Relaxed structures: Ibam SiS2(100) on P63mc AlN(11-20)

1 cell of SiS2(100) on 2 of AlN(11-20), with [001] along [1-100]; the film is strained by +4.7% and −2.8% in the plane and −2.5% along its normal. The learned potential PET-MAD placed the film on the substrate, for up to three pairs of terminations. DFT then relaxed up to 6 Å on each side of the interface, with the rest of the substrate held and the rest of the film rigid, and the same atoms of each slab alone.

The interface (48 Al, 48 N, 28 S and 14 Si atoms), relaxed in r2SCAN+rVV10:
138
Lattice="0 5.3721 0 -9.9436 0 0 0 0 51.2" pbc="T T F"
N -6.837 0.896 6.733
N -1.865 0.896 6.733
N -9.321 4.478 6.734
N -4.349 4.478 6.734
Al -5.074 0.734 6.904
Al -0.103 0.734 6.904
Al -7.559 4.64 6.901
Al -2.587 4.64 6.901
Al -7.456 1.804 8.216
Al -2.484 1.804 8.216
Al -4.971 3.568 8.215
Al 0.001 3.568 8.215
N -9.352 1.79 8.254
N -4.381 1.79 8.254
N -6.867 3.582 8.252
N -1.895 3.582 8.252
N -6.881 0.905 9.809
Al -4.981 0.891 9.828
N -1.909 0.905 9.809
Al -0.009 0.891 9.828
N -9.366 4.468 9.809
Al -7.466 4.482 9.827
N -4.394 4.468 9.809
Al -2.494 4.482 9.827
N -9.361 1.79 11.361
Al -7.466 1.794 11.364
N -4.389 1.79 11.361
Al -2.494 1.794 11.364
N -6.876 3.582 11.361
Al -4.98 3.579 11.363
N -1.904 3.582 11.361
Al -0.009 3.579 11.363
N -6.878 0.895 12.91
Al -4.98 0.895 12.91
N -1.906 0.895 12.91
Al -0.008 0.895 12.91
N -9.364 4.477 12.91
Al -7.466 4.477 12.91
N -4.392 4.477 12.91
Al -2.494 4.477 12.91
N -9.364 1.791 14.461
Al -7.466 1.791 14.461
N -4.392 1.791 14.461
Al -2.494 1.791 14.461
N -6.878 3.581 14.461
Al -4.98 3.581 14.461
N -1.906 3.581 14.461
Al -0.008 3.581 14.461
N -6.878 0.895 16.012
Al -4.98 0.895 16.012
N -1.906 0.895 16.012
Al -0.008 0.895 16.012
N -9.364 4.477 16.012
Al -7.466 4.477 16.012
N -4.392 4.477 16.012
Al -2.494 4.477 16.012
N -9.364 1.791 17.562
Al -7.466 1.791 17.562
N -4.392 1.791 17.562
Al -2.494 1.791 17.562
N -6.878 3.581 17.562
Al -4.98 3.581 17.562
N -1.906 3.581 17.562
Al -0.008 3.581 17.562
N -6.875 0.895 19.111
Al -4.978 0.895 19.116
N -1.906 0.896 19.116
Al -0.009 0.895 19.115
N -9.361 4.478 19.111
Al -7.463 4.477 19.115
N -4.391 4.476 19.114
Al -2.494 4.477 19.117
Al -7.466 1.795 20.648
Al -0.01 3.578 20.646
N -9.367 1.783 20.67
N -4.393 1.781 20.67
Al -2.495 1.794 20.662
N -6.879 3.588 20.668
Al -4.978 3.576 20.658
N -1.909 3.591 20.674
N -6.869 0.893 22.215
N -1.897 0.899 22.234
N -9.351 4.478 22.213
N -4.381 4.475 22.228
Al -4.973 0.884 22.258
Al -0.002 0.882 22.261
Al -7.455 4.487 22.257
Al -2.487 4.49 22.265
Al -7.554 1.95 23.57
Al -2.584 1.92 23.629
Al -5.067 3.441 23.609
Al -0.094 3.422 23.562
N -9.322 1.786 23.758
N -4.373 1.786 23.75
N -6.849 3.585 23.752
N -1.861 3.584 23.759
S -1.842 1.321 25.969
S -4.402 4.05 26.052
Si -3.099 2.689 27.045
Si -3.107 0.006 27.076
S -4.247 1.361 28.234
S -1.908 4.025 28.181
S -9.244 1.348 28.57
S -6.968 4.034 28.571
Si -8.107 0.004 29.752
Si -8.106 2.691 29.752
S -6.943 1.347 30.918
S -9.268 4.033 30.922
S -1.951 1.342 31.258
S -4.286 4.029 31.259
Si -3.119 0 32.417
Si -3.119 2.685 32.416
S -4.284 1.343 33.576
S -1.955 4.029 33.576
S -9.258 1.343 33.979
S -6.923 4.028 33.979
Si -8.091 2.686 35.137
Si -8.091 5.371 35.136
S -6.927 1.343 36.297
S -9.255 4.029 36.296
S -1.951 1.342 36.699
S -4.286 4.029 36.7
Si -3.119 0 37.858
Si -3.119 2.685 37.857
S -4.284 1.343 39.017
S -1.955 4.029 39.017
S -9.258 1.345 39.38
S -6.932 4.031 39.374
Si -8.093 0.002 40.539
Si -8.094 2.689 40.538
S -6.944 1.346 41.713
S -9.239 4.031 41.718
S -1.952 1.348 42.139
S -4.299 4.034 42.149
Si -3.121 0.005 43.295
Si -3.12 2.691 43.296
S -4.273 1.348 44.468
S -1.958 4.035 44.457

The strained slab of Ibam SiS2(100) alone (28 S and 14 Si atoms), relaxed in r2SCAN+rVV10:
42
Lattice="0 5.3721 0 -9.9436 0 0 0 0 32" pbc="T T F"
S -1.973 1.343 6.681
S -4.277 4.029 6.679
Si -3.127 2.686 7.848
Si -3.126 5.371 7.848
S -4.3 1.342 9.003
S -1.955 4.029 9.005
S -9.242 1.34 9.422
S -6.947 4.026 9.423
Si -8.095 2.683 10.599
Si -8.096 5.369 10.599
S -6.936 1.339 11.767
S -9.257 4.026 11.765
S -1.956 1.337 12.12
S -4.29 4.024 12.121
Si -3.123 2.68 13.278
Si -3.123 5.367 13.279
S -4.288 1.338 14.438
S -1.959 4.024 14.438
S -9.262 1.338 14.841
S -6.927 4.023 14.841
Si -8.095 2.681 15.999
Si -8.095 5.366 15.998
S -6.931 1.338 17.159
S -9.26 4.024 17.158
S -1.956 1.337 17.561
S -4.29 4.024 17.562
Si -3.123 2.68 18.719
Si -3.123 5.367 18.72
S -4.288 1.338 19.879
S -1.959 4.024 19.879
S -9.262 1.34 20.242
S -6.936 4.026 20.236
Si -8.098 2.684 21.4
Si -8.097 5.369 21.401
S -6.948 1.341 22.575
S -9.243 4.026 22.58
S -1.956 1.343 23.001
S -4.303 4.029 23.011
Si -3.125 0 24.157
Si -3.125 2.686 24.158
S -4.277 1.343 25.33
S -1.962 4.029 25.319
